Relaxed structures: R-3m KLaS2(10-14) on P42/mnm TiO2(100)

2 cells of KLaS2(10-14) on 6 of TiO2(100), with [1-210] along [001]; the film is strained by +4.5% and +3.8% in the plane and −1.7% along its normal. The learned potential PET-MAD placed the film on the substrate, for up to three pairs of terminations. DFT then relaxed up to 6 Å on each side of the interface, with the rest of the substrate held and the rest of the film rigid, and the same atoms of each slab alone.

The interface (12 K, 12 La, 96 O, 24 S and 48 Ti atoms), relaxed in r2SCAN+rVV10:
192
Lattice="8.8722 0 0 0 9.175 0 0 0 50.4" pbc="T T F"
O 2.956 1.715 7.535
O 5.913 1.715 7.535
O 8.87 1.715 7.535
O 2.956 6.302 7.535
O 5.913 6.302 7.535
O 8.87 6.302 7.535
Ti 1.475 2.211 8.509
Ti 4.433 2.211 8.509
Ti 7.39 2.211 8.509
Ti 1.475 6.798 8.509
Ti 4.433 6.798 8.509
Ti 7.39 6.798 8.509
O 0.003 3.413 9.291
O 2.96 3.413 9.291
O 5.918 3.413 9.291
O 0.003 8 9.291
O 2.96 8 9.291
O 5.918 8 9.291
O 1.48 1.005 9.878
O 4.437 1.005 9.878
O 7.394 1.005 9.878
O 1.48 5.592 9.878
O 4.437 5.592 9.878
O 7.394 5.592 9.878
Ti 2.948 4.555 10.751
Ti 5.905 4.555 10.751
Ti 8.863 4.555 10.751
Ti 2.948 9.142 10.751
Ti 5.905 9.142 10.751
Ti 8.863 9.142 10.751
O 1.478 3.74 11.646
O 4.436 3.74 11.646
O 7.393 3.74 11.646
O 1.478 8.327 11.646
O 4.436 8.327 11.646
O 7.393 8.327 11.646
O 0.001 1.45 12.16
O 2.958 1.45 12.16
O 5.915 1.45 12.16
O 0.001 6.037 12.16
O 2.958 6.037 12.16
O 5.915 6.037 12.16
Ti 1.479 2.294 13.065
Ti 4.436 2.294 13.065
Ti 7.394 2.294 13.065
Ti 1.479 6.881 13.065
Ti 4.436 6.881 13.065
Ti 7.394 6.881 13.065
O 0 3.192 13.963
O 2.957 3.192 13.963
O 5.915 3.192 13.963
O 0 7.779 13.963
O 2.957 7.779 13.963
O 5.915 7.779 13.963
O 1.479 0.898 14.46
O 4.436 0.898 14.46
O 7.394 0.898 14.46
O 1.479 5.485 14.46
O 4.436 5.485 14.46
O 7.394 5.485 14.46
Ti 0 0 15.358
Ti 2.957 0 15.358
Ti 5.915 0 15.358
Ti 0 4.588 15.358
Ti 2.957 4.588 15.358
Ti 5.915 4.588 15.358
O 1.479 3.689 16.256
O 4.436 3.689 16.256
O 7.394 3.689 16.256
O 1.479 8.277 16.256
O 4.436 8.277 16.256
O 7.394 8.277 16.256
O 0 1.396 16.754
O 2.957 1.396 16.754
O 5.915 1.396 16.754
O 0 5.983 16.754
O 2.957 5.983 16.754
O 5.915 5.983 16.754
Ti 1.479 2.294 17.652
Ti 4.436 2.294 17.652
Ti 7.394 2.294 17.652
Ti 1.479 6.881 17.652
Ti 4.436 6.881 17.652
Ti 7.394 6.881 17.652
O 0 3.192 18.55
O 2.957 3.192 18.55
O 5.915 3.192 18.55
O 0 7.779 18.55
O 2.957 7.779 18.55
O 5.915 7.779 18.55
O 1.479 0.898 19.048
O 4.436 0.898 19.048
O 7.394 0.898 19.048
O 1.479 5.485 19.048
O 4.436 5.485 19.048
O 7.394 5.485 19.048
Ti 0 0 19.946
Ti 2.957 0 19.946
Ti 5.915 0 19.946
Ti 0 4.588 19.946
Ti 2.957 4.588 19.946
Ti 5.915 4.588 19.946
O 1.483 3.726 20.823
O 4.434 3.719 20.829
O 7.389 3.714 20.815
O 4.431 8.27 20.815
O 7.402 8.287 20.84
O 1.474 8.306 20.851
O 0.009 1.425 21.377
O 2.952 1.415 21.362
O 5.909 1.384 21.374
O 0.006 6.005 21.42
O 2.929 5.996 21.398
O 5.936 5.974 21.393
Ti 4.43 2.24 22.123
Ti 4.429 6.822 22.212
Ti 7.493 2.364 22.282
Ti 1.47 6.847 22.334
Ti 7.409 6.838 22.278
Ti 1.423 2.353 22.354
O 5.913 3.303 23.034
O 5.904 7.906 23.016
O 0 3.309 23.073
O 2.95 3.328 23.089
O 2.981 7.914 23.102
O 8.865 7.922 23.187
O 4.41 1.145 23.707
O 7.444 1.116 23.749
O 4.431 5.695 23.706
O 1.474 1.092 23.777
O 7.382 5.748 23.809
O 1.474 5.768 23.828
Ti 5.909 0.007 24.278
Ti 5.901 4.479 24.394
Ti 3.015 9.13 24.442
Ti 2.959 4.497 24.495
Ti 8.853 9.12 24.576
Ti 8.809 4.864 25.035
O 4.454 3.848 25.369
O 7.323 3.839 25.399
O 1.486 3.918 25.446
O 4.533 8.538 25.382
O 7.264 8.528 25.418
O 1.551 8.536 25.488
S 8.601 6.003 27.069
La 6.09 8.034 27.571
K 6.08 3.277 27.681
S 4.026 6.077 27.655
La 1.893 7.954 27.816
S 8.506 0.748 27.889
K 1.92 3.238 27.851
S 3.972 0.82 27.973
S 6.25 8.077 30.499
La 8.437 0.879 30.727
K 8.431 5.448 30.705
K 4.041 5.486 30.748
S 1.772 8.069 30.66
La 4.03 0.874 30.802
S 1.797 2.851 30.919
S 6.229 2.861 30.884
S 4.014 1.052 33.644
S 8.45 1.052 33.644
La 1.794 3.036 33.774
La 6.23 3.036 33.774
K 1.793 7.623 33.774
K 6.229 7.623 33.774
S 4.008 5.024 33.904
S 8.444 5.024 33.904
S 1.796 3.224 36.651
S 6.232 3.224 36.651
K 4.011 0.621 36.782
K 8.447 0.621 36.782
La 4.012 5.209 36.782
La 8.448 5.209 36.782
S 1.79 7.196 36.912
S 6.226 7.196 36.912
S 4.009 5.37 39.672
S 8.445 5.37 39.672
K 1.788 2.782 39.779
K 6.224 2.782 39.779
La 1.792 7.328 39.803
La 6.228 7.328 39.803
S 4.003 0.159 39.858
S 8.439 0.159 39.858
La 4.008 0.426 42.62
La 8.444 0.426 42.62
S 1.789 7.586 42.641
S 6.225 7.586 42.641
K 4.01 4.886 42.824
K 8.446 4.886 42.824
S 1.786 2.229 42.859
S 6.222 2.229 42.859

The strained slab of R-3m KLaS2(10-14) alone (12 K, 12 La and 24 S atoms), relaxed in r2SCAN+rVV10:
48
Lattice="8.8722 0 0 0 9.175 0 0 0 28.8" pbc="T T F"
K 1.791 3.355 6.825
K 6.226 3.364 6.828
S 4.004 5.996 6.813
S 8.44 5.995 6.814
S 4.003 0.634 7.015
S 8.441 0.633 7.015
La 1.785 7.813 7.039
La 6.222 7.814 7.038
S 1.785 8.088 9.8
S 6.221 8.088 9.8
La 4.004 0.909 9.862
La 8.44 0.91 9.863
K 4.004 5.45 9.9
K 8.44 5.448 9.901
S 1.786 2.856 9.999
S 6.222 2.856 9.999
S 4.006 1.032 12.765
S 8.442 1.032 12.765
La 1.785 3.016 12.896
La 6.221 3.016 12.896
K 1.785 7.604 12.895
K 6.221 7.604 12.895
S 4 5.004 13.026
S 8.436 5.004 13.026
S 1.788 3.204 15.773
S 6.224 3.204 15.773
K 4.003 0.601 15.903
K 8.439 0.601 15.903
La 4.003 5.189 15.903
La 8.44 5.189 15.903
S 1.782 7.176 16.034
S 6.218 7.176 16.034
S 4.001 5.35 18.793
S 8.437 5.35 18.793
K 1.78 2.762 18.9
K 6.216 2.762 18.9
La 1.784 7.309 18.924
La 6.22 7.309 18.924
S 3.994 0.14 18.979
S 8.43 0.14 18.979
La 4 0.406 21.741
La 8.436 0.406 21.741
S 1.781 7.566 21.762
S 6.217 7.566 21.762
K 4.002 4.867 21.945
K 8.438 4.867 21.945
S 1.778 2.209 21.98
S 6.214 2.209 21.98
